Relaxed structures: Re(0001) on Sr-ended SrHfO3(010) (orthorhombic perovskite structure)

The metal film is strained to fit the substrate, and the learned potential PET-MAD placed it. DFT then relaxed the substrate's upper half and the film's two nearest planes, with the rest of the film rigid.

The substrate's slab alone (12 Hf, 36 O and 12 Sr atoms), relaxed in r2SCAN+rVV10:
60
Lattice="5.7537 5.781 0 -11.5074 5.781 0 0 0 26.6906" pbc="T T F"
O -4.426 4.439 5.5
O 1.328 4.439 5.5
O -9.958 7.33 5.503
O -4.205 7.33 5.503
O 1.549 7.33 5.503
O -4.426 10.22 5.5
Hf -5.697 2.867 5.801
Hf 0.056 2.867 5.801
Hf -8.687 5.758 5.801
Hf -2.933 5.758 5.801
Hf 2.821 5.758 5.801
Hf -5.697 8.648 5.801
O -1.362 1.367 6.042
O -7.269 4.258 6.043
O -1.515 4.258 6.043
O 4.238 4.258 6.043
O -7.115 7.149 6.042
O -1.362 7.149 6.042
Sr -2.845 2.738 7.725
O -5.348 2.977 7.725
O 0.405 2.977 7.725
Sr -5.786 5.629 7.725
Sr -0.032 5.629 7.725
O -9.036 5.868 7.725
O -3.282 5.868 7.725
O 2.471 5.868 7.725
Sr -8.598 8.519 7.725
Sr -2.845 8.519 7.725
O -5.348 8.758 7.725
Sr -5.786 11.41 7.725
O -1.185 1.203 9.551
O -7.442 4.093 9.552
O -1.688 4.093 9.552
O 4.065 4.093 9.552
O -6.939 6.984 9.551
O -1.185 6.984 9.551
Hf -5.736 2.92 9.819
Hf 0.018 2.92 9.819
Hf -8.646 5.809 9.819
Hf -2.892 5.809 9.819
Hf 2.861 5.809 9.819
Hf -5.736 8.701 9.819
O 1.714 1.733 10.037
O -4.587 4.623 10.038
O 1.167 4.623 10.038
O -4.04 7.514 10.037
O 1.714 7.514 10.037
O -4.587 10.404 10.038
Sr -0.117 0.222 11.659
Sr -2.758 3.112 11.659
Sr 2.996 3.112 11.659
Sr -5.871 6.003 11.659
Sr -0.117 6.003 11.659
Sr -2.758 8.893 11.659
O -0.337 2.755 11.81
O -8.288 5.645 11.81
O -2.534 5.645 11.81
O 3.22 5.645 11.81
O -6.091 8.536 11.81
O -0.337 8.536 11.81

The strained film alone (60 Re atoms), relaxed in r2SCAN+rVV10:
60
Lattice="5.7537 5.781 0 -11.5074 5.781 0 0 0 26.6906" pbc="T T F"
Re -0.522 2.593 14.166
Re -3.207 3.364 14.166
Re -5.892 4.134 14.166
Re 1.396 4.52 14.166
Re -8.577 4.905 14.166
Re -1.289 5.291 14.166
Re -11.262 5.676 14.166
Re -3.974 6.061 14.166
Re 3.314 6.447 14.166
Re -6.659 6.832 14.166
Re 0.629 7.218 14.166
Re -9.344 7.603 14.166
Re -2.056 7.988 14.166
Re -4.741 8.759 14.166
Re -7.426 9.53 14.166
Re -0.898 1.046 16.239
Re -3.583 1.817 16.239
Re 1.02 2.973 16.239
Re -1.665 3.744 16.239
Re -4.351 4.514 16.239
Re 2.937 4.9 16.239
Re -7.036 5.285 16.239
Re 0.252 5.671 16.239
Re -9.721 6.056 16.239
Re -2.433 6.441 16.239
Re -5.118 7.212 16.239
Re -7.803 7.983 16.239
Re -0.515 8.368 16.239
Re -3.2 9.139 16.239
Re -5.885 9.91 16.239
Re -0.52 2.608 18.521
Re -3.205 3.379 18.521
Re -5.89 4.15 18.521
Re 1.398 4.535 18.521
Re -8.575 4.92 18.521
Re -1.287 5.306 18.521
Re -11.261 5.691 18.521
Re -3.972 6.077 18.521
Re 3.316 6.462 18.521
Re -6.658 6.848 18.521
Re 0.631 7.233 18.521
Re -9.343 7.618 18.521
Re -2.055 8.004 18.521
Re -4.74 8.774 18.521
Re -7.425 9.545 18.521
Re -0.904 1.067 20.747
Re -3.589 1.837 20.747
Re 1.014 2.994 20.747
Re -1.671 3.764 20.747
Re -4.356 4.535 20.747
Re 2.932 4.921 20.747
Re -7.041 5.306 20.747
Re 0.247 5.691 20.747
Re -9.726 6.077 20.747
Re -2.438 6.462 20.747
Re -5.123 7.233 20.747
Re -7.808 8.004 20.747
Re -0.52 8.389 20.747
Re -3.205 9.16 20.747
Re -5.89 9.931 20.747
